Relaxed point defects in AgCd2AlS4 (I-42m)

Each is one defect in a periodic cell, named by the atoms that it adds and removes. Nearby atoms may have rearranged, and its site needn't be the most stable one. Unless it was free, the lattice is the bulk crystal's, which may come from another functional.

One S vacancy (Ag6Al6Cd12S23), relaxed in r2SCAN:
47
Lattice="2.9089 -8.7268 -5.4986 2.9089 8.7268 -5.4986 8.7268 -2.9089 5.4986" pbc="T T T"
Ag 5.83 0.001 -10.938
Cd 5.865 -2.891 -8.252
Cd 8.557 0.215 -8.005
Cd 6.036 2.742 -8.021
S 10.338 -1.296 -6.843
S 4.592 -1.237 -6.768
S 4.53 4.521 -6.849
S 7.157 -4.479 -6.723
Ag 7.823 2.016 -5.936
Al 5.834 -5.817 -5.458
Ag 2.981 -2.897 -5.451
Ag 8.801 -2.873 -5.527
Al 5.893 0.075 -5.483
Ag 2.949 2.985 -5.534
S 10.17 1.379 -4.412
S 7.191 4.343 -4.407
S 4.499 -4.525 -4.164
S 10.339 -4.483 -4.207
S 7.187 -1.276 -4.239
S 13.006 -1.238 -4.157
S 4.541 1.375 -4.241
S 4.593 7.181 -4.152
S 7.107 -7.14 -4.139
Cd 11.663 -2.874 -2.752
Cd 2.925 0.008 -2.763
Cd 8.726 -5.775 -2.696
Cd 5.864 -2.902 -2.728
Cd 8.78 0.043 -2.731
Cd 5.851 2.965 -2.718
S 4.247 -1.567 -1.265
S 10.08 -1.556 -1.255
S 1.615 1.594 -1.257
S 10.07 4.241 -1.289
S 10.076 -7.384 -1.24
S 7.364 -4.252 -1.212
S 7.415 1.601 -1.242
Al 8.727 -8.717 -0.001
Al 2.924 -2.912 -0.008
Al 8.718 -2.9 -0.034
Al 8.754 2.931 0.012
Ag 5.787 0.036 0.058
S 10.062 -4.211 1.244
S 7.417 -1.578 1.267
S 10.069 1.609 1.294
Cd 8.672 -5.846 2.635
Cd 5.789 -2.978 2.644
Cd 8.73 0.002 2.769

One S vacancy (Ag6Al6Cd12S23, charge +1, atomic moments summing to 0.5 μB), relaxed in r2SCAN:
47
Lattice="2.9089 -8.7268 -5.4986 2.9089 8.7268 -5.4986 8.7268 -2.9089 5.4986" pbc="T T T"
Cd 5.833 -2.977 -8.276
S 4.552 -1.255 -6.967
S 7.154 -4.539 -6.83
S 10.289 -1.348 -6.796
S 4.477 4.443 -6.793
Ag 8.694 -2.985 -5.554
Al 5.842 -5.822 -5.543
Al 5.817 5.761 -5.54
Ag 3.053 -2.727 -5.404
Al 5.13 -0.692 -4.882
S 10.316 -4.466 -4.264
S 7.219 -1.307 -4.33
S 12.905 -1.328 -4.299
S 4.439 1.346 -4.254
S 4.474 7.082 -4.292
S 7.214 -6.996 -4.194
S 4.631 -4.447 -4.241
S 10.284 1.285 -4.25
S 7.109 4.444 -4.23
Cd 6.311 -9.072 -3.285
Cd 2.626 -5.382 -3.238
Cd 11.563 -2.854 -2.758
Cd 5.827 2.816 -2.756
Cd 8.843 -5.751 -2.678
Cd 5.868 -2.79 -2.712
Cd 2.897 -0.006 -2.698
Cd 8.677 0.004 -2.745
Cd 11.586 2.905 -2.747
Cd 8.742 5.744 -2.733
S 7.451 -4.152 -1.294
S 10.032 -1.546 -1.263
S 10.107 -7.34 -1.176
S 4.245 -1.567 -1.167
S 1.572 1.572 -1.22
S 7.391 1.559 -1.241
S 10.048 4.2 -1.233
Al 8.7 -8.709 -0.076
Al 8.738 -2.856 0.028
Ag 11.591 0.009 0
Al 8.712 2.885 0.022
Ag 11.612 5.803 -0.003
Ag 5.825 0.021 0.129
Ag 6.161 -5.485 0.368
S 10.002 -4.214 1.307
S 7.402 -1.584 1.333
S 10.023 1.559 1.277
Cd 8.722 0.017 2.806
